Relaxed structures from a DFT study of an adlayer of atomic I on Al-terminated θ-CuAl2(001)

They can include metastable forms and reference structures, such as a clean host or a free molecule. Learned potentials proposed many of the starting structures, and made any amorphous part.

A slab (Al64Cu24I11), relaxed in rev-vdW-DF2 with the first 48 atoms held:
99
Lattice="12.0884 0 0 0 12.0884 0 0 0 22.5" pbc="T T F"
Al 3.979 0.957 6
Al 10.023 0.957 6
Al 0.957 2.065 6
Al 7.001 2.065 6
Al 5.088 3.979 6
Al 11.132 3.979 6
Al 2.065 5.088 6
Al 8.11 5.088 6
Al 3.979 7.001 6
Al 10.023 7.001 6
Al 0.957 8.11 6
Al 7.001 8.11 6
Al 5.088 10.023 6
Al 11.132 10.023 6
Al 2.065 11.132 6
Al 8.11 11.132 6
Cu 0 0 7.218
Cu 6.044 0 7.218
Cu 3.022 3.022 7.218
Cu 9.066 3.022 7.218
Cu 0 6.044 7.218
Cu 6.044 6.044 7.218
Cu 3.022 9.066 7.218
Cu 9.066 9.066 7.218
Al 2.065 0.957 8.435
Al 8.11 0.957 8.435
Al 5.088 2.065 8.435
Al 11.132 2.065 8.435
Al 0.957 3.979 8.435
Al 7.001 3.979 8.435
Al 3.979 5.088 8.435
Al 10.023 5.088 8.435
Al 2.065 7.001 8.435
Al 8.11 7.001 8.435
Al 5.088 8.11 8.435
Al 11.132 8.11 8.435
Al 0.957 10.023 8.435
Al 7.001 10.023 8.435
Al 3.979 11.132 8.435
Al 10.023 11.132 8.435
Cu 0 0 9.653
Cu 6.044 0 9.653
Cu 3.022 3.022 9.653
Cu 9.066 3.022 9.653
Cu 0 6.044 9.653
Cu 6.044 6.044 9.653
Cu 3.022 9.066 9.653
Cu 9.066 9.066 9.653
Al 9.967 0.888 10.699
Al 5.145 3.912 10.688
Al 9.944 6.915 10.698
Al 5.142 9.974 10.702
Al 0.873 2.12 10.791
Al 2.143 5.139 10.784
Al 0.888 8.158 10.793
Al 2.139 11.169 10.79
Al 4.011 0.966 10.877
Al 7.024 2.071 10.879
Al 11.062 3.984 10.931
Al 8.056 5.065 10.932
Al 4.041 7.004 10.916
Al 7.048 8.125 10.935
Al 11.093 10.03 10.891
Al 8.048 11.138 10.965
Cu 6.029 0.1 12.128
Cu 3.033 2.988 12.065
Cu 12.086 6.001 12.074
Cu 3.082 9.026 12.095
Cu 12.083 12.05 12.078
Cu 9.017 3.102 12.231
Cu 6.085 6.148 12.214
Cu 9.059 9.167 12.168
Al 1.993 1.014 13.089
Al 1.083 4.074 13.106
Al 1.939 7.116 13.115
Al 10.805 7.792 13.132
Al 1.087 10.099 13.106
Al 10.717 1.679 13.197
Al 4.359 4.735 13.156
Al 4.487 10.717 13.229
Al 8.069 0.943 13.298
Al 5.008 2.06 13.438
Al 7.029 4.048 13.442
Al 8.155 6.999 13.356
Al 10.129 11.115 13.43
Al 10.091 5.093 13.458
Al 5.09 8.098 13.486
Al 7.152 10.059 13.598
I 0.436 2.286 15.13
I 2.663 5.373 15.153
I 0.362 8.34 15.2
I 2.676 11.293 15.159
I 8.259 8.268 15.712
I 7.107 11.971 15.678
I 4.218 2.214 16.004
I 7.109 4.567 15.964
I 10.769 5.165 16.027
I 10.749 11.325 16.023
I 4.548 8.197 16.088

A slab (Al64Cu24I11), relaxed in rev-vdW-DF2 with the first 48 atoms held:
99
Lattice="12.0884 0 0 0 12.0884 0 0 0 22.5" pbc="T T F"
Al 3.979 0.957 6
Al 10.023 0.957 6
Al 0.957 2.065 6
Al 7.001 2.065 6
Al 5.088 3.979 6
Al 11.132 3.979 6
Al 2.065 5.088 6
Al 8.11 5.088 6
Al 3.979 7.001 6
Al 10.023 7.001 6
Al 0.957 8.11 6
Al 7.001 8.11 6
Al 5.088 10.023 6
Al 11.132 10.023 6
Al 2.065 11.132 6
Al 8.11 11.132 6
Cu 0 0 7.218
Cu 6.044 0 7.218
Cu 3.022 3.022 7.218
Cu 9.066 3.022 7.218
Cu 0 6.044 7.218
Cu 6.044 6.044 7.218
Cu 3.022 9.066 7.218
Cu 9.066 9.066 7.218
Al 2.065 0.957 8.435
Al 8.11 0.957 8.435
Al 5.088 2.065 8.435
Al 11.132 2.065 8.435
Al 0.957 3.979 8.435
Al 7.001 3.979 8.435
Al 3.979 5.088 8.435
Al 10.023 5.088 8.435
Al 2.065 7.001 8.435
Al 8.11 7.001 8.435
Al 5.088 8.11 8.435
Al 11.132 8.11 8.435
Al 0.957 10.023 8.435
Al 7.001 10.023 8.435
Al 3.979 11.132 8.435
Al 10.023 11.132 8.435
Cu 0 0 9.653
Cu 6.044 0 9.653
Cu 3.022 3.022 9.653
Cu 9.066 3.022 9.653
Cu 0 6.044 9.653
Cu 6.044 6.044 9.653
Cu 3.022 9.066 9.653
Cu 9.066 9.066 9.653
Al 11.184 3.898 10.737
Al 8.101 5.077 10.674
Al 10.032 7.016 10.686
Al 6.943 8.204 10.703
Al 3.959 0.946 10.845
Al 0.99 1.989 10.823
Al 5.194 3.905 10.751
Al 2.07 5.111 10.842
Al 3.942 7.007 10.843
Al 0.892 8.123 10.761
Al 2.065 11.125 10.807
Al 10.041 0.935 10.863
Al 11.092 9.995 10.907
Al 5.053 10.119 10.855
Al 8.123 11.141 10.917
Al 7.1 2.056 10.963
Cu 3.104 3.038 12.087
Cu 11.998 5.908 12.109
Cu 6.137 6.212 12.08
Cu 8.978 9.019 12.143
Cu 6.082 0.104 12.205
Cu 9.17 3.031 12.197
Cu 2.909 9.105 12.173
Cu 0.066 11.963 12.188
Al 5.122 8.358 12.945
Al 0.937 3.738 12.961
Al 4.096 5.093 12.999
Al 10.002 11.144 13.221
Al 8.073 5.021 13.277
Al 10.052 7.041 13.308
Al 1.541 7.37 13.289
Al 4.053 11.182 13.264
Al 2.093 1.066 13.364
Al 11.054 1.72 13.432
Al 4.939 1.998 13.388
Al 8.125 1.075 13.451
Al 7.189 10.36 13.583
Al 1.45 10.489 13.672
Al 10.634 4.42 13.765
Al 7.491 7.623 13.764
I 6.08 4.122 14.834
I 11.71 7.995 15.101
I 2.96 6.153 15.22
I 5.264 10.47 15.591
I 3.425 1.87 15.728
I 9.206 10.3 15.669
I 11.637 1.278 15.904
I 7.732 1.443 16.034
I 10.256 4.722 16.294
I 7.104 7.245 16.327
I 1.782 10.391 16.282

A slab (Al64Cu24I11), relaxed in rev-vdW-DF2 with the first 48 atoms held:
99
Lattice="12.0884 0 0 0 12.0884 0 0 0 22.5" pbc="T T F"
Al 3.979 0.957 6
Al 10.023 0.957 6
Al 0.957 2.065 6
Al 7.001 2.065 6
Al 5.088 3.979 6
Al 11.132 3.979 6
Al 2.065 5.088 6
Al 8.11 5.088 6
Al 3.979 7.001 6
Al 10.023 7.001 6
Al 0.957 8.11 6
Al 7.001 8.11 6
Al 5.088 10.023 6
Al 11.132 10.023 6
Al 2.065 11.132 6
Al 8.11 11.132 6
Cu 0 0 7.218
Cu 6.044 0 7.218
Cu 3.022 3.022 7.218
Cu 9.066 3.022 7.218
Cu 0 6.044 7.218
Cu 6.044 6.044 7.218
Cu 3.022 9.066 7.218
Cu 9.066 9.066 7.218
Al 2.065 0.957 8.435
Al 8.11 0.957 8.435
Al 5.088 2.065 8.435
Al 11.132 2.065 8.435
Al 0.957 3.979 8.435
Al 7.001 3.979 8.435
Al 3.979 5.088 8.435
Al 10.023 5.088 8.435
Al 2.065 7.001 8.435
Al 8.11 7.001 8.435
Al 5.088 8.11 8.435
Al 11.132 8.11 8.435
Al 0.957 10.023 8.435
Al 7.001 10.023 8.435
Al 3.979 11.132 8.435
Al 10.023 11.132 8.435
Cu 0 0 9.653
Cu 6.044 0 9.653
Cu 3.022 3.022 9.653
Cu 9.066 3.022 9.653
Cu 0 6.044 9.653
Cu 6.044 6.044 9.653
Cu 3.022 9.066 9.653
Cu 9.066 9.066 9.653
Al 11.184 3.898 10.736
Al 8.1 5.076 10.675
Al 10.031 7.015 10.684
Al 6.943 8.204 10.702
Al 3.959 0.947 10.844
Al 0.99 1.988 10.826
Al 5.193 3.907 10.753
Al 2.071 5.111 10.841
Al 3.943 7.007 10.844
Al 0.892 8.124 10.761
Al 2.066 11.126 10.806
Al 10.041 0.936 10.862
Al 11.091 9.995 10.908
Al 5.053 10.119 10.854
Al 8.122 11.142 10.917
Al 7.099 2.058 10.963
Cu 3.103 3.037 12.087
Cu 11.997 5.907 12.108
Cu 6.135 6.211 12.081
Cu 8.976 9.02 12.143
Cu 6.082 0.104 12.206
Cu 9.169 3.034 12.196
Cu 2.91 9.105 12.172
Cu 0.066 11.961 12.189
Al 5.124 8.361 12.943
Al 0.94 3.743 12.963
Al 4.091 5.093 13.001
Al 10.003 11.144 13.222
Al 8.07 5.019 13.28
Al 10.049 7.04 13.304
Al 1.553 7.359 13.283
Al 4.051 11.183 13.264
Al 2.088 1.065 13.368
Al 8.129 1.075 13.447
Al 11.054 1.724 13.428
Al 4.937 1.997 13.387
Al 7.189 10.36 13.584
Al 1.448 10.484 13.671
Al 10.634 4.422 13.764
Al 7.489 7.623 13.765
I 6.076 4.12 14.835
I 11.714 8.01 15.081
I 2.948 6.137 15.228
I 5.265 10.472 15.591
I 3.426 1.863 15.729
I 9.207 10.297 15.672
I 11.642 1.281 15.9
I 7.741 1.446 16.03
I 10.275 4.737 16.294
I 7.099 7.242 16.328
I 1.784 10.386 16.283

A slab (Al64Cu24I12), relaxed in rev-vdW-DF2 with the first 48 atoms held:
100
Lattice="12.0884 0 0 0 12.0884 0 0 0 22.5" pbc="T T F"
Al 3.979 0.957 6
Al 10.023 0.957 6
Al 0.957 2.065 6
Al 7.001 2.065 6
Al 5.088 3.979 6
Al 11.132 3.979 6
Al 2.065 5.088 6
Al 8.11 5.088 6
Al 3.979 7.001 6
Al 10.023 7.001 6
Al 0.957 8.11 6
Al 7.001 8.11 6
Al 5.088 10.023 6
Al 11.132 10.023 6
Al 2.065 11.132 6
Al 8.11 11.132 6
Cu 0 0 7.218
Cu 6.044 0 7.218
Cu 3.022 3.022 7.218
Cu 9.066 3.022 7.218
Cu 0 6.044 7.218
Cu 6.044 6.044 7.218
Cu 3.022 9.066 7.218
Cu 9.066 9.066 7.218
Al 2.065 0.957 8.435
Al 8.11 0.957 8.435
Al 5.088 2.065 8.435
Al 11.132 2.065 8.435
Al 0.957 3.979 8.435
Al 7.001 3.979 8.435
Al 3.979 5.088 8.435
Al 10.023 5.088 8.435
Al 2.065 7.001 8.435
Al 8.11 7.001 8.435
Al 5.088 8.11 8.435
Al 11.132 8.11 8.435
Al 0.957 10.023 8.435
Al 7.001 10.023 8.435
Al 3.979 11.132 8.435
Al 10.023 11.132 8.435
Cu 0 0 9.653
Cu 6.044 0 9.653
Cu 3.022 3.022 9.653
Cu 9.066 3.022 9.653
Cu 0 6.044 9.653
Cu 6.044 6.044 9.653
Cu 3.022 9.066 9.653
Cu 9.066 9.066 9.653
Al 10.012 0.905 10.739
Al 11.194 3.892 10.686
Al 8.097 5.064 10.749
Al 10.028 7.003 10.675
Al 6.971 8.178 10.734
Al 3.938 0.963 10.847
Al 5.114 3.967 10.829
Al 2.089 5.082 10.777
Al 2.054 11.127 10.798
Al 8.114 11.142 10.824
Al 7.052 2.109 10.916
Al 3.978 7.028 10.858
Al 0.953 8.101 10.858
Al 11.098 9.967 10.931
Al 5.089 10.075 10.916
Al 0.972 1.985 10.965
Cu 6.05 0.154 12.145
Cu 0.03 5.899 12.107
Cu 6.165 6.181 12.102
Cu 2.978 9.148 12.14
Cu 2.99 3.032 12.162
Cu 9.15 3.04 12.153
Cu 9.002 9.028 12.155
Cu 0.034 11.927 12.17
Al 4.019 5.211 13.047
Al 5.024 8.207 13.182
Al 10.793 1.556 13.295
Al 4.958 2.056 13.347
Al 10.14 7.023 13.292
Al 2.053 7.143 13.315
Al 7.019 10.24 13.254
Al 4.061 11.224 13.342
Al 8.078 1.009 13.421
Al 9.968 11.01 13.386
Al 1.995 1.113 13.536
Al 10.848 4.302 13.501
Al 8.185 4.979 13.461
Al 1.494 4.386 13.628
Al 1.448 10.451 13.64
Al 7.581 7.609 13.71
I 5.99 4.241 14.881
I 12.005 7.927 14.931
I 3.863 7.415 15.476
I 5.653 10.63 15.547
I 12.047 1.514 15.576
I 3.804 1.654 15.765
I 9.938 4.676 15.938
I 9.839 10.459 15.92
I 7.882 1.511 15.978
I 1.663 4.714 16.22
I 7.499 7.463 16.311
I 1.856 10.519 16.254

A slab (Al64Cu24I12), relaxed in rev-vdW-DF2 with the first 48 atoms held:
100
Lattice="12.0884 0 0 0 12.0884 0 0 0 22.5" pbc="T T F"
Al 3.979 0.957 6
Al 10.023 0.957 6
Al 0.957 2.065 6
Al 7.001 2.065 6
Al 5.088 3.979 6
Al 11.132 3.979 6
Al 2.065 5.088 6
Al 8.11 5.088 6
Al 3.979 7.001 6
Al 10.023 7.001 6
Al 0.957 8.11 6
Al 7.001 8.11 6
Al 5.088 10.023 6
Al 11.132 10.023 6
Al 2.065 11.132 6
Al 8.11 11.132 6
Cu 0 0 7.218
Cu 6.044 0 7.218
Cu 3.022 3.022 7.218
Cu 9.066 3.022 7.218
Cu 0 6.044 7.218
Cu 6.044 6.044 7.218
Cu 3.022 9.066 7.218
Cu 9.066 9.066 7.218
Al 2.065 0.957 8.435
Al 8.11 0.957 8.435
Al 5.088 2.065 8.435
Al 11.132 2.065 8.435
Al 0.957 3.979 8.435
Al 7.001 3.979 8.435
Al 3.979 5.088 8.435
Al 10.023 5.088 8.435
Al 2.065 7.001 8.435
Al 8.11 7.001 8.435
Al 5.088 8.11 8.435
Al 11.132 8.11 8.435
Al 0.957 10.023 8.435
Al 7.001 10.023 8.435
Al 3.979 11.132 8.435
Al 10.023 11.132 8.435
Cu 0 0 9.653
Cu 6.044 0 9.653
Cu 3.022 3.022 9.653
Cu 9.066 3.022 9.653
Cu 0 6.044 9.653
Cu 6.044 6.044 9.653
Cu 3.022 9.066 9.653
Cu 9.066 9.066 9.653
Al 3.957 0.908 10.675
Al 3.955 6.951 10.675
Al 0.954 2.108 10.807
Al 2.063 5.112 10.824
Al 8.121 5.113 10.802
Al 0.954 8.152 10.808
Al 2.064 11.157 10.823
Al 8.121 11.158 10.802
Al 10.018 1.005 10.888
Al 7.015 2.021 10.924
Al 5.094 3.921 10.893
Al 11.137 4.016 10.912
Al 10.017 7.049 10.888
Al 7.015 8.065 10.924
Al 5.094 9.966 10.892
Al 11.137 10.06 10.912
Cu 0.044 0.104 12.095
Cu 2.982 3.103 12.126
Cu 0.043 6.147 12.095
Cu 2.982 9.148 12.126
Cu 9.031 3.135 12.158
Cu 6.065 5.906 12.164
Cu 9.031 9.179 12.158
Cu 6.065 11.951 12.164
Al 4.58 1.623 13.159
Al 11.169 2.151 13.197
Al 4.583 7.67 13.156
Al 11.169 8.195 13.197
Al 0.979 4.085 13.257
Al 10.168 5.193 13.331
Al 0.978 10.129 13.255
Al 10.168 11.238 13.33
Al 8.189 1.136 13.411
Al 1.893 1.153 13.442
Al 3.931 5.038 13.392
Al 1.895 7.196 13.441
Al 8.188 7.18 13.411
Al 3.93 11.081 13.392
Al 7.523 4.497 13.687
Al 7.523 10.541 13.686
I 6.148 2.056 15.154
I 6.147 8.099 15.155
I 11.841 4.816 15.531
I 11.841 10.86 15.529
I 9.945 1.808 15.561
I 9.944 7.853 15.561
I 1.824 1.806 15.947
I 1.825 7.851 15.946
I 4.034 4.849 15.96
I 4.034 10.893 15.961
I 7.909 4.907 16.292
I 7.909 10.951 16.291

A slab (Al64Cu24I12), relaxed in rev-vdW-DF2 with the first 48 atoms held:
100
Lattice="12.0884 0 0 0 12.0884 0 0 0 22.5" pbc="T T F"
Al 3.979 0.957 6
Al 10.023 0.957 6
Al 0.957 2.065 6
Al 7.001 2.065 6
Al 5.088 3.979 6
Al 11.132 3.979 6
Al 2.065 5.088 6
Al 8.11 5.088 6
Al 3.979 7.001 6
Al 10.023 7.001 6
Al 0.957 8.11 6
Al 7.001 8.11 6
Al 5.088 10.023 6
Al 11.132 10.023 6
Al 2.065 11.132 6
Al 8.11 11.132 6
Cu 0 0 7.218
Cu 6.044 0 7.218
Cu 3.022 3.022 7.218
Cu 9.066 3.022 7.218
Cu 0 6.044 7.218
Cu 6.044 6.044 7.218
Cu 3.022 9.066 7.218
Cu 9.066 9.066 7.218
Al 2.065 0.957 8.435
Al 8.11 0.957 8.435
Al 5.088 2.065 8.435
Al 11.132 2.065 8.435
Al 0.957 3.979 8.435
Al 7.001 3.979 8.435
Al 3.979 5.088 8.435
Al 10.023 5.088 8.435
Al 2.065 7.001 8.435
Al 8.11 7.001 8.435
Al 5.088 8.11 8.435
Al 11.132 8.11 8.435
Al 0.957 10.023 8.435
Al 7.001 10.023 8.435
Al 3.979 11.132 8.435
Al 10.023 11.132 8.435
Cu 0 0 9.653
Cu 6.044 0 9.653
Cu 3.022 3.022 9.653
Cu 9.066 3.022 9.653
Cu 0 6.044 9.653
Cu 6.044 6.044 9.653
Cu 3.022 9.066 9.653
Cu 9.066 9.066 9.653
Al 6.903 2.163 10.704
Al 8.209 5.187 10.698
Al 6.903 8.207 10.705
Al 8.209 11.231 10.698
Al 3.904 0.877 10.761
Al 11.205 3.898 10.76
Al 3.904 6.921 10.761
Al 11.205 9.943 10.76
Al 10.102 0.995 10.895
Al 0.983 1.958 10.948
Al 5.007 4.019 10.899
Al 2.038 4.98 10.947
Al 10.102 7.039 10.894
Al 0.983 8.002 10.949
Al 5.007 10.063 10.899
Al 2.038 11.024 10.947
Cu 5.918 0.036 12.098
Cu 9.19 3.051 12.098
Cu 5.918 6.081 12.099
Cu 9.191 9.095 12.098
Cu 3.09 2.831 12.178
Cu 12.018 5.853 12.176
Cu 3.091 8.875 12.178
Cu 12.019 11.898 12.176
Al 8 0.978 12.847
Al 7.117 4.011 12.842
Al 8 7.023 12.849
Al 7.117 10.054 12.843
Al 1.997 0.739 13.288
Al 1.022 3.765 13.285
Al 1.995 6.784 13.289
Al 1.023 9.808 13.285
Al 11.149 1.786 13.446
Al 11.149 7.831 13.445
Al 3.962 4.802 13.458
Al 3.964 10.846 13.458
Al 4.606 1.435 13.668
Al 10.498 4.459 13.662
Al 4.604 7.477 13.669
Al 10.499 10.504 13.661
I 6.333 3.937 15.247
I 6.332 9.98 15.247
I 8.735 0.92 15.265
I 8.737 6.966 15.266
I 0.581 1.056 15.613
I 2.419 4.078 15.618
I 0.577 7.101 15.614
I 2.42 10.121 15.618
I 4.571 1.015 16.274
I 10.518 4.04 16.263
I 4.572 7.059 16.275
I 10.519 10.087 16.263

A slab (Al64Cu24I12), relaxed in rev-vdW-DF2 with the first 48 atoms held:
100
Lattice="12.0884 0 0 0 12.0884 0 0 0 22.5" pbc="T T F"
Al 3.979 0.957 6
Al 10.023 0.957 6
Al 0.957 2.065 6
Al 7.001 2.065 6
Al 5.088 3.979 6
Al 11.132 3.979 6
Al 2.065 5.088 6
Al 8.11 5.088 6
Al 3.979 7.001 6
Al 10.023 7.001 6
Al 0.957 8.11 6
Al 7.001 8.11 6
Al 5.088 10.023 6
Al 11.132 10.023 6
Al 2.065 11.132 6
Al 8.11 11.132 6
Cu 0 0 7.218
Cu 6.044 0 7.218
Cu 3.022 3.022 7.218
Cu 9.066 3.022 7.218
Cu 0 6.044 7.218
Cu 6.044 6.044 7.218
Cu 3.022 9.066 7.218
Cu 9.066 9.066 7.218
Al 2.065 0.957 8.435
Al 8.11 0.957 8.435
Al 5.088 2.065 8.435
Al 11.132 2.065 8.435
Al 0.957 3.979 8.435
Al 7.001 3.979 8.435
Al 3.979 5.088 8.435
Al 10.023 5.088 8.435
Al 2.065 7.001 8.435
Al 8.11 7.001 8.435
Al 5.088 8.11 8.435
Al 11.132 8.11 8.435
Al 0.957 10.023 8.435
Al 7.001 10.023 8.435
Al 3.979 11.132 8.435
Al 10.023 11.132 8.435
Cu 0 0 9.653
Cu 6.044 0 9.653
Cu 3.022 3.022 9.653
Cu 9.066 3.022 9.653
Cu 0 6.044 9.653
Cu 6.044 6.044 9.653
Cu 3.022 9.066 9.653
Cu 9.066 9.066 9.653
Al 8.133 5.138 10.676
Al 8.132 11.18 10.677
Al 3.968 0.93 10.802
Al 10.025 0.931 10.823
Al 11.135 3.936 10.809
Al 3.968 6.975 10.802
Al 10.026 6.976 10.824
Al 11.135 9.98 10.808
Al 0.951 2.029 10.912
Al 6.995 2.122 10.894
Al 5.074 4.022 10.923
Al 2.071 5.039 10.889
Al 0.951 8.073 10.912
Al 6.995 8.166 10.893
Al 5.074 10.067 10.924
Al 2.071 11.083 10.888
Cu 9.106 2.941 12.125
Cu 12.046 5.942 12.094
Cu 9.107 8.986 12.126
Cu 12.045 11.985 12.094
Cu 6.024 0.136 12.165
Cu 3.057 2.909 12.158
Cu 6.025 6.18 12.165
Cu 3.057 8.953 12.158
Al 0.918 3.893 13.197
Al 7.508 4.418 13.159
Al 0.921 9.938 13.198
Al 7.51 10.465 13.162
Al 1.92 0.851 13.331
Al 11.109 1.958 13.257
Al 1.921 6.894 13.332
Al 11.11 8.003 13.258
Al 8.16 1.007 13.394
Al 3.901 4.908 13.41
Al 10.194 4.894 13.44
Al 8.16 7.049 13.393
Al 10.196 10.937 13.443
Al 3.901 10.951 13.411
Al 4.564 1.544 13.686
Al 4.566 7.59 13.687
I 5.942 3.989 15.157
I 5.942 10.032 15.157
I 0.249 1.228 15.53
I 0.249 7.27 15.532
I 2.146 4.236 15.56
I 2.144 10.28 15.562
I 10.264 4.237 15.945
I 10.264 10.282 15.948
I 8.056 1.195 15.962
I 8.055 7.239 15.961
I 4.181 1.137 16.291
I 4.181 7.181 16.292
